Relaxed structures: AcAt3

The outermost plane of At on both faces of a (0001) film of AcAt3 was replaced by Cl, Br or I. The film has 20 atoms in its cell. They relaxed, at the in-plane lattice that an earlier step gave it.

A (0001) film of AcAt3, about 12 Å thick, relaxed in PBEsol:
20
Lattice="9.0885 0 0 -4.5442 7.8708 0 0 0 22.8113" pbc="T T F"
At 1.325 3.223 6.194
At -2.415 5.112 6.194
At 1.091 7.407 6.194
Ac 4.544 2.624 6.867
Ac 0 5.247 8.767
At 2.941 0.619 9.06
At 7.082 2.237 9.06
At 3.61 5.014 9.06
Ac 4.544 2.624 11.406
At 0.994 3.116 11.406
At -2.343 5.452 11.406
At 1.349 7.174 11.406
At 2.941 0.619 13.751
At 7.082 2.237 13.751
At 3.61 5.014 13.751
Ac 0 5.247 14.044
Ac 4.544 2.624 15.945
At 1.325 3.223 16.617
At -2.415 5.112 16.617
At 1.091 7.407 16.617

A (0001) film of AcAt3, about 12 Å thick, relaxed in r2SCAN:
20
Lattice="9.0885 0 0 -4.5442 7.8708 0 0 0 22.8113" pbc="T T F"
At 1.308 3.182 5.96
At -2.443 5.147 5.96
At 1.134 7.413 5.96
Ac 4.544 2.624 6.694
Ac 0 5.247 8.63
At 2.93 0.613 8.937
At 7.093 2.232 8.937
At 3.61 5.027 8.937
Ac 4.544 2.624 11.406
At 1.006 3.121 11.406
At -2.345 5.439 11.406
At 1.338 7.182 11.406
At 2.93 0.613 13.874
At 7.093 2.232 13.874
At 3.61 5.027 13.874
Ac 0 5.247 14.182
Ac 4.544 2.624 16.117
At 1.308 3.182 16.851
At -2.443 5.147 16.851
At 1.134 7.413 16.851

A (0001) film of AcAt3, about 12 Å thick, with Cl for the outermost At, relaxed in PBEsol:
20
Lattice="9.0885 0 0 -4.5442 7.8708 0 0 0 23.4243" pbc="T T F"
Cl 1.724 3.538 6.984
Cl -2.342 4.608 6.984
Cl 0.618 7.595 6.984
Ac 4.544 2.624 7.379
Ac 0 5.247 8.873
At 2.774 0.677 9.457
At 7.115 2.064 9.457
At 3.744 5.13 9.457
Ac 4.544 2.624 11.712
At 1.029 3.266 11.712
At -2.23 5.347 11.712
At 1.202 7.129 11.712
At 2.774 0.677 13.968
At 7.115 2.064 13.968
At 3.744 5.13 13.968
Ac 0 5.247 14.552
Ac 4.544 2.624 16.045
Cl 1.724 3.538 16.44
Cl -2.342 4.608 16.44
Cl 0.618 7.595 16.44

A (0001) film of AcAt3, about 12 Å thick, with Cl for the outermost At, relaxed in r2SCAN:
20
Lattice="9.0885 0 0 -4.5442 7.8708 0 0 0 23.4243" pbc="T T F"
Cl 1.691 3.543 6.778
Cl -2.321 4.635 6.778
Cl 0.631 7.564 6.778
Ac 4.544 2.624 7.215
Ac 0 5.247 8.735
At 2.758 0.669 9.316
At 7.13 2.054 9.316
At 3.745 5.148 9.316
Ac 4.544 2.624 11.712
At 1.052 3.26 11.712
At -2.247 5.33 11.712
At 1.195 7.152 11.712
At 2.758 0.669 14.109
At 7.13 2.054 14.109
At 3.745 5.148 14.109
Ac 0 5.247 14.689
Ac 4.544 2.624 16.209
Cl 1.691 3.543 16.647
Cl -2.321 4.635 16.647
Cl 0.631 7.564 16.647

A (0001) film of AcAt3, about 12 Å thick, with Br for the outermost At, relaxed in PBEsol:
20
Lattice="9.0885 0 0 -4.5442 7.8708 0 0 0 23.4243" pbc="T T F"
Br 1.604 3.459 6.81
Br -2.351 4.752 6.81
Br 0.746 7.531 6.81
Ac 4.544 2.624 7.3
Ac 0 5.247 8.95
At 2.835 0.657 9.425
At 7.102 2.127 9.425
At 3.696 5.087 9.425
Ac 4.544 2.624 11.712
At 1.017 3.214 11.712
At -2.269 5.383 11.712
At 1.252 7.144 11.712
At 2.835 0.657 13.999
At 7.102 2.127 13.999
At 3.696 5.087 13.999
Ac 0 5.247 14.474
Ac 4.544 2.624 16.124
Br 1.604 3.459 16.615
Br -2.351 4.752 16.615
Br 0.746 7.531 16.615

A (0001) film of AcAt3, about 12 Å thick, with Br for the outermost At, relaxed in r2SCAN:
20
Lattice="9.0885 0 0 -4.5442 7.8708 0 0 0 23.4243" pbc="T T F"
Br 1.582 3.46 6.6
Br -2.339 4.771 6.6
Br 0.757 7.511 6.6
Ac 4.544 2.624 7.134
Ac 0 5.247 8.822
At 2.816 0.649 9.292
At 7.118 2.114 9.292
At 3.699 5.108 9.292
Ac 4.544 2.624 11.712
At 1.035 3.208 11.712
At -2.283 5.371 11.712
At 1.248 7.163 11.712
At 2.816 0.649 14.132
At 7.118 2.114 14.132
At 3.699 5.108 14.132
Ac 0 5.247 14.602
Ac 4.544 2.624 16.29
Br 1.582 3.46 16.824
Br -2.339 4.771 16.824
Br 0.757 7.511 16.824

A (0001) film of AcAt3, about 12 Å thick, with I for the outermost At, relaxed in PBEsol:
20
Lattice="9.0885 0 0 -4.5442 7.8708 0 0 0 23.4243" pbc="T T F"
I 1.407 3.3 6.592
I -2.39 5.002 6.592
I 0.983 7.44 6.592
Ac 4.544 2.624 7.208
Ac 0 5.247 9.04
At 2.913 0.629 9.384
At 7.087 2.208 9.384
At 3.632 5.034 9.384
Ac 4.544 2.624 11.712
At 1.001 3.142 11.712
At -2.323 5.433 11.712
At 1.323 7.166 11.712
At 2.913 0.629 14.04
At 7.087 2.208 14.04
At 3.632 5.034 14.04
Ac 0 5.247 14.384
Ac 4.544 2.624 16.217
I 1.407 3.3 16.833
I -2.39 5.002 16.833
I 0.983 7.44 16.833

A (0001) film of AcAt3, about 12 Å thick, with I for the outermost At, relaxed in r2SCAN:
20
Lattice="9.0885 0 0 -4.5442 7.8708 0 0 0 23.4243" pbc="T T F"
I 1.388 3.267 6.366
I -2.409 5.036 6.366
I 1.021 7.439 6.366
Ac 4.544 2.624 7.037
Ac 0 5.247 8.906
At 2.9 0.622 9.257
At 7.1 2.2 9.257
At 3.633 5.049 9.257
Ac 4.544 2.624 11.712
At 1.014 3.144 11.712
At -2.329 5.421 11.712
At 1.315 7.177 11.712
At 2.9 0.622 14.167
At 7.1 2.2 14.167
At 3.633 5.049 14.167
Ac 0 5.247 14.518
Ac 4.544 2.624 16.388
I 1.388 3.267 17.058
I -2.409 5.036 17.058
I 1.021 7.439 17.058
